Relaxed structures from a DFT study of the (33-61)[1-100] symmetric tilt grain boundary in hcp Ru

They can include metastable forms and reference structures, such as a clean host or a free molecule. Learned potentials proposed many of the starting structures, and made any amorphous part.

One form of the boundary (Ru104), relaxed in r2SCAN:
104
Lattice="4.6836 0 0 2.3418 12.8583 0 0 0 23.7694" pbc="T T T"
Ru 1.567 3.204 0.117
Ru 3.125 1.098 0.447
Ru 3.887 11.884 0.746
Ru 5.463 9.796 1.007
Ru 3.914 7.662 1.152
Ru 5.463 5.508 1.258
Ru 3.923 3.356 1.421
Ru 0.767 1.225 1.831
Ru 6.227 12.007 2.153
Ru 3.126 9.931 2.367
Ru 1.571 7.8 2.485
Ru 3.13 5.664 2.561
Ru 1.607 3.502 2.713
Ru 3.095 1.352 3.213
Ru 3.869 12.145 3.556
Ru 3.919 7.911 3.823
Ru 5.467 10.075 3.773
Ru 5.49 5.773 3.872
Ru 3.953 3.667 3.971
Ru 0.709 1.483 4.581
Ru 3.104 10.154 5.136
Ru 6.176 12.323 5.117
Ru 3.149 5.846 5.175
Ru 1.573 7.973 5.166
Ru 1.656 3.718 5.253
Ru 3.998 3.718 6.412
Ru 5.491 5.846 6.49
Ru 3.915 7.973 6.499
Ru 5.446 10.154 6.528
Ru 3.834 12.323 6.548
Ru 3.051 1.483 7.083
Ru 1.611 3.667 7.694
Ru 3.148 5.773 7.793
Ru 1.577 7.911 7.841
Ru 3.125 10.075 7.892
Ru 6.21 12.145 8.108
Ru 0.754 1.352 8.452
Ru 3.949 3.502 8.952
Ru 5.471 5.664 9.104
Ru 3.912 7.8 9.18
Ru 5.468 9.931 9.297
Ru 3.885 12.007 9.512
Ru 3.108 1.225 9.833
Ru 1.581 3.356 10.244
Ru 3.122 5.508 10.406
Ru 1.573 7.662 10.513
Ru 3.121 9.796 10.658
Ru 6.229 11.884 10.918
Ru 0.784 1.098 11.218
Ru 3.909 3.204 11.548
Ru 5.458 5.354 11.722
Ru 3.909 7.504 11.827
Ru 5.459 9.654 12.002
Ru 3.9 11.761 12.332
Ru 3.138 0.974 12.631
Ru 1.563 3.062 12.892
Ru 3.111 5.197 13.037
Ru 1.562 7.35 13.143
Ru 3.103 9.502 13.306
Ru 6.259 11.634 13.716
Ru 0.799 0.851 14.037
Ru 3.899 2.928 14.252
Ru 5.455 5.059 14.37
Ru 3.896 7.194 14.446
Ru 5.418 9.356 14.597
Ru 3.93 11.507 15.098
Ru 3.157 0.713 15.441
Ru 1.558 2.783 15.658
Ru 3.106 4.947 15.708
Ru 1.536 7.085 15.757
Ru 3.073 9.191 15.856
Ru 6.316 11.375 16.466
Ru 0.85 0.535 17.001
Ru 3.921 2.705 17.021
Ru 5.452 4.885 17.051
Ru 3.877 7.013 17.06
Ru 5.369 9.14 17.137
Ru 3.028 9.14 18.297
Ru 3.192 0.535 18.433
Ru 1.579 2.705 18.413
Ru 3.11 4.885 18.384
Ru 1.535 7.013 18.374
Ru 3.974 11.375 18.968
Ru 5.415 9.191 19.578
Ru 5.448 4.947 19.726
Ru 3.877 7.085 19.678
Ru 3.9 2.783 19.776
Ru 0.815 0.713 19.993
Ru 6.272 11.507 20.336
Ru 3.076 9.356 20.837
Ru 1.554 7.194 20.988
Ru 3.113 5.059 21.065
Ru 1.558 2.928 21.182
Ru 3.141 0.851 21.397
Ru 3.917 11.634 21.718
Ru 5.445 9.502 22.128
Ru 3.904 7.35 22.291
Ru 5.453 5.197 22.397
Ru 3.905 3.062 22.542
Ru 0.796 0.974 22.803
Ru 6.242 11.761 23.102
Ru 3.117 9.654 23.433
Ru 1.568 7.504 23.607
Ru 3.116 5.354 23.712

One form of the boundary (Ru106), relaxed in r2SCAN:
106
Lattice="4.6836 0 0 2.3418 12.8583 0 0 0 24.1943" pbc="T T T"
Ru 6.217 9.83 0.134
Ru 1.576 5.575 0.335
Ru 3.109 7.723 0.258
Ru 3.142 3.453 0.47
Ru 1.597 1.325 0.668
Ru 5.446 12.038 1.287
Ru 3.873 9.955 1.501
Ru 5.453 7.843 1.624
Ru 3.906 5.712 1.667
Ru 0.784 3.572 1.755
Ru 3.985 1.438 2.136
Ru 3.103 12.152 2.635
Ru 6.193 10.103 2.943
Ru 1.569 5.807 3.004
Ru 3.104 7.96 2.986
Ru 3.159 3.714 3.076
Ru 1.664 1.598 3.21
Ru 0.749 3.734 4.338
Ru 3.905 5.841 4.338
Ru 5.444 7.97 4.338
Ru 3.879 10.179 4.338
Ru 5.47 12.311 4.338
Ru 1.664 1.598 5.465
Ru 3.159 3.714 5.599
Ru 1.569 5.807 5.672
Ru 3.104 7.96 5.689
Ru 6.193 10.103 5.733
Ru 3.103 12.152 6.041
Ru 3.985 1.438 6.54
Ru 0.784 3.572 6.92
Ru 3.906 5.712 7.009
Ru 5.453 7.843 7.052
Ru 3.873 9.955 7.175
Ru 5.446 12.038 7.389
Ru 1.597 1.325 8.008
Ru 3.142 3.453 8.206
Ru 1.576 5.575 8.34
Ru 3.109 7.723 8.418
Ru 6.217 9.83 8.542
Ru 3.111 11.909 8.799
Ru 3.946 1.181 9.197
Ru 0.795 3.305 9.542
Ru 3.917 5.432 9.676
Ru 5.448 7.573 9.757
Ru 3.879 9.699 9.915
Ru 5.463 11.801 10.152
Ru 1.563 1.057 10.621
Ru 3.146 3.16 10.857
Ru 1.578 5.285 11.016
Ru 3.109 7.426 11.097
Ru 6.23 9.554 11.23
Ru 3.079 11.678 11.576
Ru 3.915 0.95 11.973
Ru 0.808 3.029 12.231
Ru 3.917 5.135 12.355
Ru 5.449 7.283 12.433
Ru 3.883 9.406 12.567
Ru 5.428 11.533 12.765
Ru 1.579 0.82 13.384
Ru 3.152 2.903 13.598
Ru 1.572 5.015 13.721
Ru 3.12 7.146 13.764
Ru 6.241 9.286 13.853
Ru 3.041 11.42 14.233
Ru 3.922 0.706 14.732
Ru 0.832 2.756 15.04
Ru 3.921 4.898 15.084
Ru 5.457 7.052 15.101
Ru 3.866 9.144 15.174
Ru 5.361 11.26 15.308
Ru 1.555 0.547 16.435
Ru 3.146 2.68 16.435
Ru 1.582 4.888 16.435
Ru 3.121 7.017 16.435
Ru 6.276 9.124 16.435
Ru 5.361 11.26 17.562
Ru 3.866 9.144 17.696
Ru 0.832 2.756 17.83
Ru 3.921 4.898 17.786
Ru 5.457 7.052 17.769
Ru 3.922 0.706 18.138
Ru 3.041 11.42 18.637
Ru 6.241 9.286 19.017
Ru 1.572 5.015 19.149
Ru 3.12 7.146 19.106
Ru 3.152 2.903 19.272
Ru 1.579 0.82 19.486
Ru 5.428 11.533 20.105
Ru 3.883 9.406 20.303
Ru 5.449 7.283 20.437
Ru 3.917 5.135 20.515
Ru 0.808 3.029 20.639
Ru 3.915 0.95 20.897
Ru 3.079 11.678 21.294
Ru 6.23 9.554 21.64
Ru 3.109 7.426 21.773
Ru 1.578 5.285 21.854
Ru 3.146 3.16 22.013
Ru 1.563 1.057 22.249
Ru 5.463 11.801 22.718
Ru 3.879 9.699 22.955
Ru 5.448 7.573 23.113
Ru 3.917 5.432 23.194
Ru 0.795 3.305 23.328
Ru 3.946 1.181 23.673
Ru 3.111 11.909 24.071

One form of the boundary (Ru114), relaxed in r2SCAN:
114
Lattice="4.6836 0 0 2.3418 12.8583 0 0 0 26.0882" pbc="T T T"
Ru 3.127 7.669 0.099
Ru 1.547 5.594 0.355
Ru 3.118 3.512 0.544
Ru 1.569 1.373 0.691
Ru 5.463 12.087 0.844
Ru 3.93 9.925 1.021
Ru 5.46 7.803 1.505
Ru 3.885 5.736 1.75
Ru 0.781 3.648 1.929
Ru 3.903 1.519 2.011
Ru 3.107 12.202 2.111
Ru 6.299 10.059 2.477
Ru 3.117 7.94 2.86
Ru 1.567 1.621 3.341
Ru 3.108 3.784 3.308
Ru 1.508 5.929 3.27
Ru 5.477 12.367 3.418
Ru 3.989 10.23 3.543
Ru 3.901 1.65 4.665
Ru 0.763 3.787 4.672
Ru 3.891 5.992 4.679
Ru 3.079 12.404 4.667
Ru 5.513 8.12 4.86
Ru 3.985 10.228 5.779
Ru 5.478 12.366 5.916
Ru 1.565 1.611 5.995
Ru 3.115 3.763 6.031
Ru 1.522 5.882 6.107
Ru 3.116 7.929 6.461
Ru 6.306 10.061 6.859
Ru 3.107 12.212 7.226
Ru 3.901 1.512 7.326
Ru 0.78 3.63 7.418
Ru 3.885 5.723 7.579
Ru 5.465 7.797 7.784
Ru 3.925 9.918 8.302
Ru 5.462 12.076 8.491
Ru 1.57 1.37 8.649
Ru 3.119 3.505 8.795
Ru 1.545 5.594 8.978
Ru 3.133 7.661 9.23
Ru 6.267 9.776 9.509
Ru 3.114 11.93 9.803
Ru 3.91 1.223 9.958
Ru 0.772 3.358 10.144
Ru 3.894 5.456 10.371
Ru 5.475 7.537 10.621
Ru 3.899 9.636 10.899
Ru 5.463 11.771 11.096
Ru 1.564 1.075 11.282
Ru 3.128 3.212 11.476
Ru 1.551 5.312 11.77
Ru 3.131 7.398 12.011
Ru 6.253 9.496 12.239
Ru 3.116 11.623 12.421
Ru 3.911 0.917 12.574
Ru 0.754 3.067 12.867
Ru 3.899 5.189 13.143
Ru 5.478 7.265 13.399
Ru 3.907 9.346 13.588
Ru 5.456 11.486 13.735
Ru 1.562 0.772 13.888
Ru 3.095 2.934 14.065
Ru 1.566 5.055 14.549
Ru 3.14 7.122 14.794
Ru 6.245 9.21 14.973
Ru 3.123 11.339 15.056
Ru 3.918 0.656 15.155
Ru 0.727 2.799 15.521
Ru 3.908 4.919 15.904
Ru 5.518 6.929 16.314
Ru 3.917 9.075 16.353
Ru 5.459 11.237 16.385
Ru 1.548 0.491 16.462
Ru 3.036 2.628 16.587
Ru 3.946 0.455 17.711
Ru 3.134 6.866 17.723
Ru 6.262 9.071 17.716
Ru 3.125 11.209 17.709
Ru 1.513 4.738 17.905
Ru 3.04 2.63 18.823
Ru 1.548 0.492 18.96
Ru 5.46 11.247 19.039
Ru 3.911 9.095 19.075
Ru 5.504 6.976 19.151
Ru 3.909 4.929 19.505
Ru 0.719 2.797 19.903
Ru 3.918 0.647 20.27
Ru 3.124 11.346 20.37
Ru 6.245 9.228 20.462
Ru 3.141 7.135 20.623
Ru 1.56 5.061 20.828
Ru 3.101 2.94 21.347
Ru 1.564 0.782 21.535
Ru 5.455 11.488 21.693
Ru 3.907 9.353 21.839
Ru 5.481 7.264 22.022
Ru 3.892 5.197 22.274
Ru 0.759 3.083 22.553
Ru 3.911 0.929 22.847
Ru 3.115 11.635 23.002
Ru 6.253 9.5 23.188
Ru 3.132 7.402 23.415
Ru 1.551 5.321 23.666
Ru 3.126 3.222 23.943
Ru 1.563 1.087 24.14
Ru 5.462 11.783 24.326
Ru 3.897 9.646 24.52
Ru 5.475 7.546 24.814
Ru 3.895 5.46 25.055
Ru 0.773 3.363 25.283
Ru 3.91 1.236 25.465
Ru 3.114 11.942 25.618
Ru 6.272 9.791 25.911

One form of the boundary (Ru222), relaxed in r2SCAN:
222
Lattice="9.3673 0 0 -2.3418 12.8583 0 0 0 25.3596" pbc="T T T"
Ru 3.129 7.372 0.136
Ru 7.812 7.364 0.133
Ru 1.557 5.27 0.29
Ru 6.231 5.274 0.29
Ru 3.131 3.169 0.474
Ru 7.803 3.18 0.481
Ru 1.577 1.049 0.791
Ru 6.241 1.042 0.803
Ru 0.793 11.744 1.045
Ru 5.462 11.733 1.062
Ru -0.769 9.611 1.323
Ru 3.904 9.62 1.336
Ru 0.796 7.519 1.514
Ru 5.474 7.521 1.519
Ru -0.783 5.418 1.668
Ru 3.902 5.415 1.67
Ru 0.781 3.318 1.851
Ru 5.464 3.316 1.856
Ru 3.916 1.192 2.079
Ru 8.594 1.195 2.084
Ru -1.577 11.879 2.356
Ru 3.105 11.876 2.422
Ru 1.566 9.746 2.705
Ru 6.249 9.745 2.701
Ru 3.146 7.665 2.911
Ru 7.828 7.658 2.901
Ru 1.565 5.571 3.053
Ru 6.243 5.572 3.053
Ru 3.121 3.46 3.199
Ru 7.798 3.464 3.197
Ru 1.564 1.344 3.38
Ru 6.241 1.326 3.4
Ru 0.752 12.029 3.611
Ru 5.444 12.029 3.615
Ru -0.771 9.864 4.09
Ru 3.923 9.888 4.109
Ru 0.817 7.789 4.309
Ru 5.489 7.801 4.311
Ru -0.774 5.716 4.445
Ru 0.784 3.596 4.548
Ru 5.465 3.603 4.548
Ru 3.902 5.706 4.457
Ru 3.905 1.462 4.679
Ru 8.587 1.485 4.659
Ru -1.608 12.184 4.872
Ru 3.051 12.156 5.04
Ru 6.272 10.009 5.448
Ru 1.582 9.997 5.467
Ru 7.845 7.926 5.732
Ru 3.18 7.962 5.771
Ru 3.118 3.69 5.91
Ru 7.797 3.718 5.897
Ru 1.575 5.84 5.86
Ru 6.245 5.851 5.861
Ru 1.534 1.579 5.972
Ru 6.218 1.611 5.998
Ru 0.72 12.336 6.117
Ru 5.377 12.35 6.099
Ru -0.701 10.091 6.848
Ru 3.893 10.222 6.986
Ru -0.758 5.893 7.237
Ru 3.923 5.896 7.24
Ru 0.846 8.045 7.235
Ru 5.494 8.085 7.233
Ru 3.942 1.626 7.265
Ru 8.558 1.652 7.26
Ru 0.776 3.748 7.254
Ru 5.46 3.758 7.253
Ru -1.703 12.377 7.319
Ru 0.684 12.346 8.439
Ru 6.206 1.65 8.53
Ru 5.336 12.404 8.454
Ru 1.54 1.616 8.559
Ru 3.12 3.724 8.593
Ru 7.794 3.754 8.601
Ru 1.58 5.873 8.632
Ru 6.264 5.912 8.621
Ru 3.185 8.038 8.644
Ru 7.875 8.057 8.633
Ru 1.585 10.053 9.049
Ru 6.276 10.082 9.049
Ru 3.041 12.211 9.484
Ru -1.63 12.283 9.702
Ru 3.896 1.499 9.846
Ru 8.568 1.54 9.866
Ru 0.77 3.656 9.949
Ru 5.458 3.662 9.949
Ru -0.785 5.798 10.011
Ru 3.9 5.774 10.01
Ru 0.81 7.861 10.171
Ru 5.493 7.873 10.165
Ru -0.775 9.936 10.424
Ru 3.924 9.941 10.404
Ru 0.724 12.098 10.942
Ru 5.427 12.089 10.932
Ru 6.229 1.393 11.124
Ru 1.552 1.425 11.157
Ru 3.12 3.523 11.303
Ru 7.792 3.529 11.304
Ru 1.56 5.638 11.428
Ru 6.241 5.648 11.428
Ru 3.143 7.724 11.566
Ru 7.823 7.724 11.576
Ru 1.564 9.805 11.791
Ru 6.249 9.806 11.804
Ru 3.084 11.949 12.103
Ru -1.597 11.955 12.193
Ru 3.905 1.26 12.448
Ru 8.583 1.265 12.448
Ru 5.455 3.387 12.645
Ru 0.769 3.393 12.656
Ru -0.786 5.494 12.813
Ru 3.896 5.487 12.816
Ru 0.795 7.584 12.97
Ru 5.469 7.588 12.97
Ru -0.777 9.679 13.161
Ru 3.895 9.689 13.154
Ru 0.784 11.816 13.483
Ru 5.448 11.809 13.47
Ru 1.563 1.125 13.742
Ru 6.233 1.115 13.725
Ru 3.121 3.238 14.015
Ru 7.795 3.247 14.003
Ru 1.552 5.338 14.198
Ru 6.229 5.339 14.194
Ru 3.124 7.443 14.349
Ru 7.808 7.44 14.348
Ru 1.562 9.543 14.536
Ru 6.245 9.54 14.531
Ru -1.568 11.664 14.764
Ru 3.109 11.666 14.759
Ru 8.603 0.98 15.036
Ru 3.92 0.982 15.101
Ru 0.777 3.113 15.381
Ru 5.46 3.113 15.385
Ru -0.802 5.201 15.581
Ru 3.879 5.193 15.59
Ru 0.782 7.286 15.733
Ru 5.46 7.287 15.732
Ru -0.772 9.394 15.877
Ru 3.905 9.398 15.879
Ru 0.785 11.532 16.08
Ru 5.462 11.514 16.059
Ru 1.581 0.83 16.294
Ru 6.274 0.83 16.29
Ru 3.103 2.97 16.789
Ru 7.796 2.995 16.77
Ru 1.536 5.057 16.991
Ru 6.209 5.069 16.989
Ru 7.799 7.143 17.124
Ru 3.124 7.152 17.137
Ru 1.56 9.255 17.228
Ru 6.241 9.262 17.228
Ru -1.562 11.373 17.339
Ru 3.12 11.396 17.358
Ru 8.633 0.674 17.552
Ru 3.974 0.703 17.72
Ru 0.753 2.849 18.128
Ru 5.444 2.861 18.147
Ru -0.82 4.933 18.412
Ru 3.846 4.897 18.451
Ru 0.781 7.007 18.541
Ru 5.45 7.018 18.54
Ru -0.771 9.14 18.577
Ru 3.907 9.168 18.59
Ru 0.808 11.247 18.678
Ru 5.491 11.28 18.652
Ru 1.649 0.509 18.778
Ru 6.306 0.522 18.797
Ru 7.726 2.767 19.528
Ru 3.133 2.636 19.666
Ru 1.531 4.774 19.913
Ru 6.179 4.814 19.915
Ru 3.103 6.962 19.92
Ru 7.784 6.965 19.917
Ru 1.565 9.101 19.932
Ru 6.249 9.11 19.934
Ru -1.532 11.206 19.94
Ru 3.084 11.232 19.945
Ru 8.729 0.482 19.999
Ru 1.69 0.454 21.134
Ru 6.341 0.512 21.119
Ru 0.82 11.208 21.209
Ru 5.486 11.242 21.239
Ru -0.85 4.801 21.313
Ru 3.84 4.82 21.323
Ru 0.761 6.946 21.3
Ru 5.445 6.985 21.312
Ru -0.768 9.104 21.281
Ru 3.905 9.134 21.273
Ru 0.75 2.776 21.729
Ru 5.441 2.805 21.729
Ru 3.984 0.647 22.164
Ru 8.656 0.575 22.381
Ru -1.542 11.319 22.546
Ru 3.129 11.359 22.526
Ru 1.567 9.196 22.629
Ru 6.256 9.202 22.629
Ru 3.125 7.084 22.69
Ru 7.81 7.061 22.691
Ru 1.532 4.986 22.845
Ru 6.216 4.998 22.851
Ru 3.102 2.917 23.084
Ru 7.801 2.922 23.104
Ru 1.598 0.77 23.612
Ru 6.301 0.76 23.621
Ru 5.473 11.434 23.837
Ru 0.797 11.466 23.804
Ru -0.766 9.33 23.984
Ru 3.906 9.336 23.982
Ru 0.785 7.21 24.108
Ru 5.465 7.22 24.108
Ru 3.883 5.135 24.246
Ru -0.798 5.134 24.255
Ru 0.777 3.053 24.484
Ru 5.462 3.053 24.47
Ru 3.942 0.909 24.783
Ru 8.623 0.903 24.873
Ru -1.557 11.593 25.128
Ru 3.12 11.598 25.128
Ru 1.57 9.471 25.325
Ru 6.256 9.465 25.336

The cleaved cell (Ru106, net moment 9.7 μB), relaxed in r2SCAN:
106
Lattice="4.6836 0 0 2.3418 12.8583 0 0 0 37.1943" pbc="T T F"
Ru 1.538 1.643 6.918
Ru 3.157 3.691 7.076
Ru 1.574 5.805 7.268
Ru 3.093 7.946 7.44
Ru 6.279 10.117 7.646
Ru 3.096 12.277 7.903
Ru 3.872 1.476 8.103
Ru 0.76 3.558 8.336
Ru 3.944 5.697 8.513
Ru 5.429 7.831 8.667
Ru 3.929 9.976 8.869
Ru 5.427 12.09 9.15
Ru 1.577 1.344 9.48
Ru 3.132 3.442 9.666
Ru 1.569 5.556 9.848
Ru 3.125 7.697 10.004
Ru 6.238 9.823 10.203
Ru 3.1 11.955 10.513
Ru 3.902 1.202 10.815
Ru 0.785 3.301 11.059
Ru 3.912 5.421 11.217
Ru 5.457 7.545 11.358
Ru 3.895 9.679 11.559
Ru 5.459 11.805 11.816
Ru 1.561 1.062 12.189
Ru 3.132 3.164 12.402
Ru 1.572 5.274 12.563
Ru 3.12 7.403 12.696
Ru 6.244 9.533 12.865
Ru 3.086 11.681 13.217
Ru 3.897 0.95 13.541
Ru 0.801 3.022 13.782
Ru 3.911 5.124 13.915
Ru 5.458 7.258 14.024
Ru 3.893 9.389 14.183
Ru 5.434 11.535 14.402
Ru 1.565 0.814 14.981
Ru 3.145 2.894 15.171
Ru 1.569 5 15.296
Ru 3.126 7.118 15.358
Ru 6.253 9.262 15.46
Ru 3.039 11.407 15.863
Ru 3.915 0.693 16.309
Ru 0.823 2.746 16.623
Ru 3.918 4.875 16.669
Ru 5.462 7.024 16.698
Ru 3.878 9.115 16.774
Ru 5.357 11.242 16.916
Ru 1.533 0.519 17.939
Ru 3.141 2.656 18.028
Ru 1.583 4.858 18.03
Ru 3.129 6.986 18.03
Ru 6.29 9.095 18.027
Ru 5.372 11.244 19.153
Ru 3.884 9.116 19.284
Ru 0.835 2.725 19.432
Ru 3.922 4.867 19.393
Ru 5.463 7.022 19.362
Ru 3.919 0.69 19.773
Ru 3.059 11.415 20.203
Ru 6.259 9.272 20.595
Ru 3.129 7.115 20.698
Ru 1.571 4.995 20.761
Ru 3.148 2.891 20.907
Ru 1.578 0.814 21.124
Ru 5.441 11.543 21.663
Ru 3.903 9.391 21.87
Ru 5.461 7.261 22.026
Ru 3.917 5.12 22.142
Ru 0.807 3.025 22.285
Ru 3.909 0.949 22.538
Ru 3.098 11.682 22.858
Ru 6.251 9.536 23.193
Ru 3.123 7.404 23.359
Ru 1.574 5.278 23.496
Ru 3.141 3.166 23.676
Ru 1.568 1.063 23.898
Ru 5.475 11.814 24.242
Ru 3.899 9.686 24.494
Ru 5.464 7.551 24.693
Ru 3.913 5.425 24.847
Ru 0.797 3.306 25.015
Ru 3.913 1.2 25.286
Ru 3.121 11.948 25.57
Ru 6.252 9.822 25.835
Ru 3.121 7.696 26.027
Ru 1.575 5.568 26.185
Ru 3.138 3.454 26.377
Ru 1.583 1.35 26.62
Ru 5.469 12.086 26.93
Ru 3.903 9.969 27.179
Ru 5.468 7.827 27.383
Ru 3.906 5.706 27.564
Ru 0.778 3.599 27.719
Ru 3.943 1.489 27.98
Ru 3.1 12.241 28.267
Ru 6.281 10.106 28.52
Ru 3.091 7.971 28.722
Ru 1.595 5.818 28.898
Ru 3.165 3.722 29.09
Ru 1.584 1.661 29.251
Ru 5.446 12.399 29.503
Ru 3.933 10.239 29.743
Ru 5.45 8.089 29.949
Ru 3.892 5.937 30.142
Ru 0.814 3.868 30.276

The cleaved cell (Ru106, net moment 6 μB), relaxed in r2SCAN:
106
Lattice="4.6836 0 0 2.3418 12.8583 0 0 0 37.1943" pbc="T T F"
Ru 5.364 3.886 6.499
Ru 1.559 1.689 7.534
Ru 3.24 3.697 7.593
Ru 1.583 5.745 7.879
Ru 3.085 7.89 8.037
Ru 6.278 10.097 8.251
Ru 3.107 12.28 8.509
Ru 3.888 1.482 8.713
Ru 0.758 3.551 9.033
Ru 3.942 5.675 9.137
Ru 5.439 7.799 9.271
Ru 3.921 9.966 9.464
Ru 5.433 12.073 9.747
Ru 1.587 1.326 10.121
Ru 3.129 3.427 10.324
Ru 1.579 5.54 10.511
Ru 3.124 7.683 10.614
Ru 6.237 9.808 10.805
Ru 3.103 11.936 11.114
Ru 3.914 1.184 11.422
Ru 0.788 3.286 11.705
Ru 3.917 5.415 11.834
Ru 5.456 7.543 11.97
Ru 3.893 9.667 12.165
Ru 5.462 11.79 12.421
Ru 1.563 1.044 12.815
Ru 3.135 3.151 13.02
Ru 1.574 5.266 13.195
Ru 3.122 7.391 13.312
Ru 6.244 9.52 13.474
Ru 3.084 11.665 13.827
Ru 3.902 0.94 14.166
Ru 0.806 3.011 14.42
Ru 3.913 5.109 14.544
Ru 5.457 7.251 14.644
Ru 3.892 9.376 14.793
Ru 5.429 11.524 15.005
Ru 1.575 0.802 15.583
Ru 3.145 2.881 15.797
Ru 1.572 4.987 15.927
Ru 3.125 7.11 15.975
Ru 6.252 9.26 16.074
Ru 3.04 11.399 16.473
Ru 3.92 0.683 16.926
Ru 0.832 2.724 17.262
Ru 3.922 4.866 17.292
Ru 5.462 7.018 17.316
Ru 3.878 9.11 17.385
Ru 5.353 11.237 17.521
Ru 3.13 6.987 18.648
Ru 6.29 9.095 18.641
Ru 1.535 0.52 18.735
Ru 3.142 2.657 18.663
Ru 1.583 4.859 18.657
Ru 5.378 11.249 19.759
Ru 3.884 9.123 19.897
Ru 3.919 4.877 20.019
Ru 5.464 7.029 19.98
Ru 0.827 2.747 20.074
Ru 3.917 0.698 20.39
Ru 3.059 11.422 20.818
Ru 6.261 9.272 21.21
Ru 3.131 7.124 21.313
Ru 1.572 5.006 21.388
Ru 3.148 2.901 21.531
Ru 1.572 0.825 21.732
Ru 5.446 11.553 22.272
Ru 3.905 9.402 22.482
Ru 5.461 7.267 22.644
Ru 3.912 5.13 22.766
Ru 0.804 3.033 22.919
Ru 3.903 0.958 23.164
Ru 3.102 11.696 23.472
Ru 6.253 9.551 23.803
Ru 3.124 7.417 23.974
Ru 1.572 5.287 24.124
Ru 3.136 3.172 24.3
Ru 1.564 1.075 24.528
Ru 5.476 11.828 24.857
Ru 3.904 9.7 25.107
Ru 5.464 7.564 25.305
Ru 3.911 5.432 25.457
Ru 0.793 3.315 25.663
Ru 3.909 1.213 25.905
Ru 3.121 11.959 26.187
Ru 6.257 9.838 26.443
Ru 3.123 7.706 26.631
Ru 1.567 5.583 26.809
Ru 3.123 3.473 27.013
Ru 1.569 1.353 27.275
Ru 5.474 12.102 27.544
Ru 3.911 9.966 27.787
Ru 5.475 7.841 28.001
Ru 3.923 5.728 28.147
Ru 0.761 3.613 28.372
Ru 3.942 1.509 28.617
Ru 3.099 12.24 28.879
Ru 6.287 10.114 29.131
Ru 3.105 7.956 29.336
Ru 1.539 5.849 29.518
Ru 3.113 3.773 29.645
Ru 1.587 1.657 29.857
Ru 5.457 12.389 30.119
Ru 3.93 10.248 30.351
Ru 5.482 8.079 30.567
Ru 3.892 5.989 30.696
